Relaxed structures from a DFT study of the gas-phase reaction C6H5NH2 + cyclo[CH2SiH2CH2SiH2] → C6H5NHSiH2CH2SiH2CH3; second reactant: a molecular model of a carbosilane ring of two Si, surface modeled: a low-k organosilicate

They can include metastable forms and fragments. Learned potentials proposed many of the starting structures.

A free molecule (8 C, 15 H, 1 N and 2 Si atoms, singlet), relaxed in ωB97X-D3(BJ):
26
pbc="F F F"
C 1.722 -1.604 -0.268
H 2.74 -1.919 0.008
H 1.6 -0.545 0.003
H 1.628 -1.683 -1.363
Si 0.453 -2.683 0.576
H 0.722 -4.112 0.242
H 0.571 -2.554 2.058
C -1.297 -2.243 0.067
H -1.949 -3.126 0.181
H -1.306 -1.967 -1
Si -2.008 -0.88 1.115
H -3.268 -0.368 0.509
H -2.291 -1.388 2.482
N -0.888 0.422 1.37
H -0.538 0.575 2.302
C -0.32 1.245 0.397
C -0.756 1.188 -0.937
H -1.574 0.519 -1.218
C -0.158 1.987 -1.911
H -0.513 1.924 -2.944
C 0.879 2.862 -1.581
H 1.345 3.484 -2.349
C 1.307 2.93 -0.253
H 2.115 3.612 0.027
C 0.718 2.134 0.726
H 1.066 2.19 1.763
